Relaxed structures from a DFT study of Ti(CH3NCH2)(N(CH3)2)2Cp adsorbed on Al-terminated Al3Ti(110)

They can include metastable forms and reference structures, such as a clean host or a free molecule. Learned potentials proposed many of the starting structures, and made any amorphous part.

A slab (Al88C11H22N3Ti25, net moment 0.6 μB), relaxed in rev-vdW-DF2 with the first 64 atoms held:
149
Lattice="13.8447 0 0 -3.1364 13.4847 0 0 0 27.5" pbc="T T F"
Al 2.4 0.843 6
Al 9.322 0.843 6
Al 0.277 2.528 6
Al 7.2 2.528 6
Al 5.077 4.214 6
Al 11.999 4.214 6
Al 2.954 5.9 6
Al 9.877 5.9 6
Al 0.832 7.585 6
Al 7.754 7.585 6
Al -1.291 9.271 6
Al 5.631 9.271 6
Al 3.509 10.956 6
Al 10.431 10.956 6
Al 1.386 12.642 6
Al 8.309 12.642 6
Al 0 0 7.355
Ti 6.922 0 7.355
Al 4.8 1.686 7.355
Ti 11.722 1.686 7.355
Ti 2.677 3.371 7.355
Al 9.599 3.371 7.355
Al 0.554 5.057 7.355
Ti 7.477 5.057 7.355
Ti -1.568 6.742 7.355
Al 5.354 6.742 7.355
Ti 3.232 8.428 7.355
Al 10.154 8.428 7.355
Al 1.109 10.114 7.355
Ti 8.031 10.114 7.355
Ti -1.014 11.799 7.355
Al 5.909 11.799 7.355
Al 2.4 0.843 8.71
Al 9.322 0.843 8.71
Al 0.277 2.528 8.71
Al 7.2 2.528 8.71
Al 5.077 4.214 8.71
Al 11.999 4.214 8.71
Al 2.954 5.9 8.71
Al 9.877 5.9 8.71
Al 0.832 7.585 8.71
Al 7.754 7.585 8.71
Al -1.291 9.271 8.71
Al 5.631 9.271 8.71
Al 3.509 10.956 8.71
Al 10.431 10.956 8.71
Al 1.386 12.642 8.71
Al 8.309 12.642 8.71
Ti 0 0 10.066
Al 6.922 0 10.066
Ti 4.8 1.686 10.066
Al 11.722 1.686 10.066
Al 2.677 3.371 10.066
Ti 9.599 3.371 10.066
Ti 0.554 5.057 10.066
Al 7.477 5.057 10.066
Al -1.568 6.742 10.066
Ti 5.354 6.742 10.066
Al 3.232 8.428 10.066
Ti 10.154 8.428 10.066
Ti 1.109 10.114 10.066
Al 8.031 10.114 10.066
Al -1.014 11.799 10.066
Ti 5.909 11.799 10.066
Al 9.325 0.837 11.411
Al 2.399 0.855 11.418
Al 0.284 2.532 11.416
Al 7.207 2.532 11.354
Al 12.01 4.216 11.39
Al 2.944 5.897 11.381
Al 0.822 7.584 11.414
Al 7.744 7.578 11.381
Al -1.296 9.265 11.42
Al 5.617 9.269 11.438
Al 10.428 10.948 11.405
Al 3.496 10.964 11.404
Al 8.308 12.636 11.41
Al 1.382 12.66 11.416
Al 5.08 4.216 11.479
Al 9.884 5.901 11.459
Ti 7.493 5.058 12.726
Ti 3.189 8.444 12.741
Ti 6.925 0.011 12.78
Ti 11.737 1.679 12.768
Ti 2.691 3.402 12.796
Ti 12.276 6.724 12.792
Ti 8.027 10.105 12.754
Ti -1.017 11.809 12.78
Al 9.64 3.385 12.913
Al 5.354 6.781 12.859
Al 0.014 0.012 12.962
Al 4.825 1.744 13.028
Al 0.564 5.065 12.963
Al 10.123 8.361 13.043
Al 1.083 10.122 12.958
Al 5.901 11.775 13.011
Al 7.251 2.55 13.936
Al 9.341 0.839 14.049
Al 12.018 4.214 14.011
Al 2.972 5.927 13.994
Al 3.467 10.969 14.046
Al 10.441 10.963 14.033
Al 2.415 0.871 14.069
Al 0.292 2.536 14.064
Al 7.763 7.521 14.085
Al 0.827 7.595 14.062
Al -1.305 9.261 14.067
Al 8.321 12.641 14.05
Al 1.375 12.65 14.061
Al 5.523 9.249 14.18
Al 9.726 5.73 14.335
Al 5.321 4.461 14.364
H 7.987 9.962 15.795
H 5.37 7.336 15.879
H 8.911 3.455 16.024
N 7.419 7.934 16.029
C 5.975 8.262 15.987
H 5.225 2.46 16.39
H 10.626 3.718 16.385
N 5.58 4.585 16.388
N 9.427 5.494 16.354
H 9.279 8.891 16.375
H 6.943 2.928 16.506
C 8.203 9.1 16.454
C 9.6 4.053 16.639
H 3.486 4.186 16.604
H 11.515 5.865 16.596
C 5.925 3.205 16.819
H 3.937 5.897 16.804
H 10.484 7.289 16.832
H 5.646 8.813 16.885
C 4.26 4.865 17.008
Ti 7.294 6.101 16.952
C 10.548 6.207 17.014
H 7.965 9.399 17.488
H 9.431 3.809 17.701
H 5.87 3.1 17.915
H 4.289 4.713 18.1
H 10.576 6.026 18.101
H 6.617 8.552 18.761
C 8.257 7.046 18.945
C 6.928 7.52 18.887
H 9.154 7.653 18.862
C 6.055 6.42 19.023
H 4.972 6.475 19.015
C 8.204 5.641 19.142
C 6.846 5.255 19.192
H 9.054 4.98 19.267
H 6.481 4.247 19.355

A slab (Al88C11H22N3Ti25, net moment 0.6 μB), relaxed in rev-vdW-DF2 with the first 64 atoms held:
149
Lattice="13.8447 0 0 -3.1364 13.4847 0 0 0 27.5" pbc="T T F"
Al 2.4 0.843 6
Al 9.322 0.843 6
Al 0.277 2.528 6
Al 7.2 2.528 6
Al 5.077 4.214 6
Al 11.999 4.214 6
Al 2.954 5.9 6
Al 9.877 5.9 6
Al 0.832 7.585 6
Al 7.754 7.585 6
Al -1.291 9.271 6
Al 5.631 9.271 6
Al 3.509 10.956 6
Al 10.431 10.956 6
Al 1.386 12.642 6
Al 8.309 12.642 6
Al 0 0 7.355
Ti 6.922 0 7.355
Al 4.8 1.686 7.355
Ti 11.722 1.686 7.355
Ti 2.677 3.371 7.355
Al 9.599 3.371 7.355
Al 0.554 5.057 7.355
Ti 7.477 5.057 7.355
Ti -1.568 6.742 7.355
Al 5.354 6.742 7.355
Ti 3.232 8.428 7.355
Al 10.154 8.428 7.355
Al 1.109 10.114 7.355
Ti 8.031 10.114 7.355
Ti -1.014 11.799 7.355
Al 5.909 11.799 7.355
Al 2.4 0.843 8.71
Al 9.322 0.843 8.71
Al 0.277 2.528 8.71
Al 7.2 2.528 8.71
Al 5.077 4.214 8.71
Al 11.999 4.214 8.71
Al 2.954 5.9 8.71
Al 9.877 5.9 8.71
Al 0.832 7.585 8.71
Al 7.754 7.585 8.71
Al -1.291 9.271 8.71
Al 5.631 9.271 8.71
Al 3.509 10.956 8.71
Al 10.431 10.956 8.71
Al 1.386 12.642 8.71
Al 8.309 12.642 8.71
Ti 0 0 10.066
Al 6.922 0 10.066
Ti 4.8 1.686 10.066
Al 11.722 1.686 10.066
Al 2.677 3.371 10.066
Ti 9.599 3.371 10.066
Ti 0.554 5.057 10.066
Al 7.477 5.057 10.066
Al -1.568 6.742 10.066
Ti 5.354 6.742 10.066
Al 3.232 8.428 10.066
Ti 10.154 8.428 10.066
Ti 1.109 10.114 10.066
Al 8.031 10.114 10.066
Al -1.014 11.799 10.066
Ti 5.909 11.799 10.066
Al 1.393 12.632 11.342
Al 2.41 0.845 11.444
Al 9.333 0.841 11.415
Al 0.275 2.537 11.446
Al 7.209 2.528 11.403
Al 5.076 4.209 11.442
Al 11.995 4.22 11.355
Al 2.941 5.891 11.428
Al 9.867 5.899 11.416
Al 0.824 7.594 11.394
Al 7.754 7.582 11.416
Al -1.298 9.28 11.413
Al 5.634 9.259 11.417
Al 3.518 10.948 11.41
Al 10.438 10.968 11.416
Al 8.32 12.652 11.417
Ti 2.65 3.344 12.692
Ti 11.742 1.719 12.793
Ti 7.459 5.035 12.796
Ti 12.256 6.763 12.763
Ti 3.221 8.428 12.769
Ti 8.039 10.121 12.783
Ti -0.985 11.827 12.786
Ti 3.815 13.466 12.753
Al 4.807 1.647 12.871
Al 0.551 5.07 12.918
Al 1.098 10.095 12.938
Al 9.574 3.356 12.955
Al 5.301 6.661 13.031
Al 10.145 8.441 12.97
Al 5.929 11.796 12.97
Al 0.117 0.145 13.146
Al 11.95 4.234 13.942
Al 1.432 12.589 13.92
Al 7.198 2.512 14.041
Al 0.794 7.62 14.032
Al 3.53 10.931 14.05
Al 9.336 0.84 14.067
Al 9.847 5.909 14.058
Al 7.733 7.578 14.059
Al -1.305 9.3 14.062
Al 5.631 9.258 14.057
Al 10.448 10.993 14.053
Al 8.338 12.675 14.055
Al 4.91 4 14.241
Al 2.913 5.979 14.15
Al 2.583 0.999 14.318
Al 0.398 2.702 14.333
H 2.074 4.569 15.869
H 5.069 1.596 16.045
C 3.051 5.095 16.028
H 0.221 5.173 16.088
H 1.733 13.314 16.114
N 4.155 4.127 16.152
N 3.05 0.954 16.32
H 12.506 4.345 16.28
H 5.743 5.55 16.348
N 0.356 3.04 16.354
H -0.358 12.324 16.388
C 4.502 0.793 16.536
H 12.303 2.065 16.454
C -0.278 4.349 16.617
H -1.838 13.258 16.639
H -0.158 1.014 16.816
C 13.293 2.029 16.949
C 5.271 4.728 16.92
H 2.98 5.786 16.883
C -0.763 13.237 16.864
Ti 2.52 2.935 17.045
H 6.045 3.968 17.101
H 4.767 0.767 17.605
H -0.311 4.588 17.692
H 4.937 5.148 17.882
H 13.136 2.215 18.026
H -0.63 13.141 17.953
H 4.884 3.222 19.044
C 3.806 3.097 19.086
C 2.832 4.13 19.096
H 3.022 5.199 19.081
H 3.593 0.886 19.194
H 0.954 1.36 19.236
C 3.125 1.863 19.157
C 1.736 2.113 19.186
C 1.555 3.52 19.16
H 0.608 4.043 19.223

A slab (Al88C11H22N3Ti25), relaxed in rev-vdW-DF2 with the first 64 atoms held:
149
Lattice="13.8447 0 0 -3.1364 13.4847 0 0 0 27.5" pbc="T T F"
Al 2.4 0.843 6
Al 9.322 0.843 6
Al 0.277 2.528 6
Al 7.2 2.528 6
Al 5.077 4.214 6
Al 11.999 4.214 6
Al 2.954 5.9 6
Al 9.877 5.9 6
Al 0.832 7.585 6
Al 7.754 7.585 6
Al -1.291 9.271 6
Al 5.631 9.271 6
Al 3.509 10.956 6
Al 10.431 10.956 6
Al 1.386 12.642 6
Al 8.309 12.642 6
Al 0 0 7.355
Ti 6.922 0 7.355
Al 4.8 1.686 7.355
Ti 11.722 1.686 7.355
Ti 2.677 3.371 7.355
Al 9.599 3.371 7.355
Al 0.554 5.057 7.355
Ti 7.477 5.057 7.355
Ti -1.568 6.742 7.355
Al 5.354 6.742 7.355
Ti 3.232 8.428 7.355
Al 10.154 8.428 7.355
Al 1.109 10.114 7.355
Ti 8.031 10.114 7.355
Ti -1.014 11.799 7.355
Al 5.909 11.799 7.355
Al 2.4 0.843 8.71
Al 9.322 0.843 8.71
Al 0.277 2.528 8.71
Al 7.2 2.528 8.71
Al 5.077 4.214 8.71
Al 11.999 4.214 8.71
Al 2.954 5.9 8.71
Al 9.877 5.9 8.71
Al 0.832 7.585 8.71
Al 7.754 7.585 8.71
Al -1.291 9.271 8.71
Al 5.631 9.271 8.71
Al 3.509 10.956 8.71
Al 10.431 10.956 8.71
Al 1.386 12.642 8.71
Al 8.309 12.642 8.71
Ti 0 0 10.066
Al 6.922 0 10.066
Ti 4.8 1.686 10.066
Al 11.722 1.686 10.066
Al 2.677 3.371 10.066
Ti 9.599 3.371 10.066
Ti 0.554 5.057 10.066
Al 7.477 5.057 10.066
Al -1.568 6.742 10.066
Ti 5.354 6.742 10.066
Al 3.232 8.428 10.066
Ti 10.154 8.428 10.066
Ti 1.109 10.114 10.066
Al 8.031 10.114 10.066
Al -1.014 11.799 10.066
Ti 5.909 11.799 10.066
Al 2.406 0.841 11.398
Al 9.324 0.846 11.387
Al 7.204 2.534 11.401
Al 5.079 4.213 11.417
Al 12.001 4.223 11.412
Al 2.954 5.897 11.411
Al 0.832 7.585 11.399
Al 7.748 7.585 11.377
Al -1.289 9.27 11.407
Al 5.629 9.268 11.413
Al 3.509 10.953 11.41
Al 10.433 10.958 11.414
Al 1.389 12.639 11.41
Al 8.308 12.644 11.411
Al 0.274 2.523 11.455
Al 9.873 5.907 11.467
Ti 11.706 1.689 12.747
Ti 2.692 3.361 12.766
Ti 7.477 5.066 12.783
Ti -1.57 6.746 12.76
Ti 3.227 8.422 12.781
Ti 8.031 10.117 12.776
Ti -1.011 11.799 12.778
Ti 3.787 13.48 12.768
Al 4.804 1.678 12.945
Al 0.528 5.013 12.922
Al 0.008 0.033 12.974
Al 5.342 6.732 12.956
Al 10.144 8.402 12.979
Al 1.116 10.121 12.954
Al 5.903 11.787 12.952
Al 9.635 3.428 13.059
Al 2.432 0.833 14.037
Al 9.302 0.828 13.995
Al 7.187 2.518 14.02
Al 0.829 7.589 14.024
Al 7.727 7.591 13.981
Al -1.286 9.274 14.039
Al 5.076 4.207 14.064
Al 2.949 5.887 14.053
Al 5.623 9.272 14.06
Al 3.509 10.955 14.059
Al 10.431 10.96 14.054
Al 1.397 12.639 14.058
Al 8.308 12.655 14.054
Al 0.334 2.525 14.226
Al 12.02 4.285 14.185
Al 9.88 5.922 14.338
H 0.555 5.192 15.678
H 10.677 1.909 16.019
C -0.398 2.806 16.146
H 10.165 8.248 16.147
H 8.48 3.429 16.245
H 11.692 7.357 16.23
H 12.788 1.943 16.311
N 12.686 4.08 16.288
C -0.166 5.158 16.515
N 9.94 6.146 16.459
H 8.15 7.301 16.533
H -0.636 6.148 16.581
H 7.897 5.548 16.683
C 10.685 7.419 16.665
C 10.322 2.378 16.935
H 0.405 2.775 16.909
C 8.568 6.369 16.966
C 9.167 3.182 17.054
Ti 11.058 4.58 17.431
H 0.412 4.968 17.434
H 10.765 7.683 17.731
H 8.55 6.497 18.063
C 10.971 2.345 18.197
H 11.91 1.843 18.418
C 9.096 3.646 18.395
H 8.332 4.299 18.808
N 11.808 5.456 18.985
C 10.205 3.121 19.102
H -0.426 4.077 19.058
H 10.115 6.65 19.431
C -0.916 4.84 19.679
C 11.024 6.257 19.906
H -0.155 5.596 19.953
H 10.437 3.298 20.15
H 11.609 7.123 20.271
H 12.598 4.348 20.617
H 10.716 5.671 20.797

A slab (Al88C11H22N3Ti25, net moment 0.7 μB), relaxed in rev-vdW-DF2 with the first 64 atoms held:
149
Lattice="13.8447 0 0 -3.1364 13.4847 0 0 0 27.5" pbc="T T F"
Al 2.4 0.843 6
Al 9.322 0.843 6
Al 0.277 2.528 6
Al 7.2 2.528 6
Al 5.077 4.214 6
Al 11.999 4.214 6
Al 2.954 5.9 6
Al 9.877 5.9 6
Al 0.832 7.585 6
Al 7.754 7.585 6
Al -1.291 9.271 6
Al 5.631 9.271 6
Al 3.509 10.956 6
Al 10.431 10.956 6
Al 1.386 12.642 6
Al 8.309 12.642 6
Al 0 0 7.355
Ti 6.922 0 7.355
Al 4.8 1.686 7.355
Ti 11.722 1.686 7.355
Ti 2.677 3.371 7.355
Al 9.599 3.371 7.355
Al 0.554 5.057 7.355
Ti 7.477 5.057 7.355
Ti -1.568 6.742 7.355
Al 5.354 6.742 7.355
Ti 3.232 8.428 7.355
Al 10.154 8.428 7.355
Al 1.109 10.114 7.355
Ti 8.031 10.114 7.355
Ti -1.014 11.799 7.355
Al 5.909 11.799 7.355
Al 2.4 0.843 8.71
Al 9.322 0.843 8.71
Al 0.277 2.528 8.71
Al 7.2 2.528 8.71
Al 5.077 4.214 8.71
Al 11.999 4.214 8.71
Al 2.954 5.9 8.71
Al 9.877 5.9 8.71
Al 0.832 7.585 8.71
Al 7.754 7.585 8.71
Al -1.291 9.271 8.71
Al 5.631 9.271 8.71
Al 3.509 10.956 8.71
Al 10.431 10.956 8.71
Al 1.386 12.642 8.71
Al 8.309 12.642 8.71
Ti 0 0 10.066
Al 6.922 0 10.066
Ti 4.8 1.686 10.066
Al 11.722 1.686 10.066
Al 2.677 3.371 10.066
Ti 9.599 3.371 10.066
Ti 0.554 5.057 10.066
Al 7.477 5.057 10.066
Al -1.568 6.742 10.066
Ti 5.354 6.742 10.066
Al 3.232 8.428 10.066
Ti 10.154 8.428 10.066
Ti 1.109 10.114 10.066
Al 8.031 10.114 10.066
Al -1.014 11.799 10.066
Ti 5.909 11.799 10.066
Al 9.872 5.905 11.348
Al 2.408 0.841 11.416
Al 9.32 0.837 11.386
Al 0.275 2.522 11.38
Al 5.066 4.226 11.393
Al 2.939 5.898 11.417
Al 0.824 7.583 11.417
Al 7.753 7.593 11.408
Al -1.288 9.266 11.415
Al 5.63 9.273 11.413
Al 3.509 10.957 11.407
Al 10.437 10.951 11.404
Al 1.392 12.64 11.419
Al 8.314 12.642 11.434
Al 7.186 2.537 11.452
Al 11.99 4.209 11.468
Ti 11.739 1.686 12.718
Ti 7.455 5.076 12.744
Ti 6.921 0.017 12.771
Ti 2.662 3.366 12.786
Ti 12.249 6.722 12.783
Ti 3.223 8.428 12.784
Ti 8.044 10.11 12.774
Ti -0.999 11.79 12.777
Al 9.563 3.341 12.94
Al 10.165 8.442 12.949
Al 5.937 11.82 12.926
Al 10.706 13.452 12.924
Al 4.827 1.713 13.024
Al 0.49 5.011 13.037
Al 5.345 6.757 12.959
Al 1.107 10.107 12.969
Al 9.848 5.923 13.924
Al 0.253 2.483 14.001
Al 5.065 4.235 14.016
Al 7.745 7.604 14.044
Al 10.466 10.927 14.049
Al 3.51 10.966 14.042
Al 2.402 0.833 14.06
Al 9.228 0.81 14.087
Al 2.944 5.9 14.06
Al 0.809 7.562 14.065
Al -1.283 9.248 14.063
Al 5.628 9.281 14.057
Al 1.404 12.652 14.066
Al 8.38 12.602 14.151
Al 7.292 2.636 14.319
Al 11.794 4.015 14.349
H 11.689 1.111 15.77
H 6.065 11.844 15.841
C 11.134 0.159 15.939
N 9.677 0.422 16.02
H 8.141 4.931 16.028
N 7.743 2.862 16.35
N 11.414 3.873 16.374
H 4.733 12.871 16.413
H 6.478 4.586 16.494
H 10.017 5.496 16.494
H 11.723 6 16.467
C 5.817 12.712 16.48
H 5.659 2.428 16.569
H -0.339 4.338 16.558
C 7.53 4.29 16.678
H 6.733 1.027 16.781
H 13.106 2.609 16.761
C 11.025 5.228 16.843
H 8.387 13.134 16.837
C 6.635 2.102 16.982
Ti 9.841 2.231 16.996
C 12.756 3.632 16.969
H 6.083 12.446 17.515
H 7.758 4.517 17.734
H 11.026 5.292 17.944
H 6.589 2.264 18.071
H 12.742 3.784 18.061
H 7.452 13.29 18.753
H 8.029 0.644 18.898
C 10.254 0.827 18.894
C 8.913 1.269 18.978
C 11.104 1.949 19.039
H 12.189 1.924 19.016
C 8.937 2.672 19.193
C 10.285 3.089 19.235
H 8.072 3.313 19.329
H 10.629 4.104 19.405
